Relaxed structures: P-3m1 Cs2PtC2(10-10) on Pca21 ZrO2(210)

2 cells of Cs2PtC2(10-10) on 1 of ZrO2(210), with [0001] along [001]; the film is strained by +1.3% and −2.2% in the plane and +0.4% along its normal. The learned potential PET-MAD placed the film on the substrate, for up to three pairs of terminations. DFT then relaxed up to 6 Å on each side of the interface, with the rest of the substrate held and the rest of the film rigid, and the same atoms of each slab alone.

The strained slab of P-3m1 Cs2PtC2(10-10) alone (20 C, 20 Cs and 10 Pt atoms), relaxed in r2SCAN+rVV10:
50
Lattice="5.0854 0 0 0 11.4182 0 0 0 35.84" pbc="T T F"
Cs 1.191 2.182 6.619
Cs 1.192 7.891 6.618
C 1.204 5.037 8.126
C 2.465 5.038 8.113
Pt 4.378 5.038 8.108
C 1.195 10.746 8.125
C 2.457 10.746 8.113
Pt 4.37 10.746 8.107
Cs 3.398 2.185 9.817
Cs 3.398 7.893 9.817
Cs 1.165 5.043 11.365
Cs 1.163 10.752 11.364
C 1.737 2.191 13.015
C 2.996 2.191 13.018
Pt 4.91 2.192 13.018
C 1.737 7.9 13.015
C 2.996 7.9 13.018
Pt 4.91 7.902 13.018
Cs 3.475 5.046 14.647
Cs 3.475 10.755 14.647
Cs 1.258 2.191 16.288
Cs 1.258 7.9 16.288
C 1.737 5.046 17.916
C 2.996 5.046 17.919
Pt 4.91 5.047 17.918
C 1.737 10.755 17.916
C 2.996 10.755 17.919
Pt 4.91 10.756 17.918
Cs 3.475 2.192 19.548
Cs 3.475 7.901 19.548
Cs 1.258 5.046 21.188
Cs 1.258 10.755 21.188
C 1.737 2.191 22.816
C 2.996 2.191 22.82
Pt 4.91 2.192 22.819
C 1.737 7.9 22.816
C 2.996 7.9 22.82
Pt 4.91 7.902 22.819
Cs 3.475 5.046 24.449
Cs 3.475 10.755 24.449
Cs 1.275 2.194 26.021
Cs 1.275 7.903 26.021
Pt 0.181 5.053 27.713
C 2.095 5.051 27.701
C 3.353 5.058 27.678
Pt 0.181 10.762 27.713
C 2.095 10.761 27.701
C 3.353 10.767 27.678
Cs 3.371 2.209 29.273
Cs 3.371 7.918 29.273
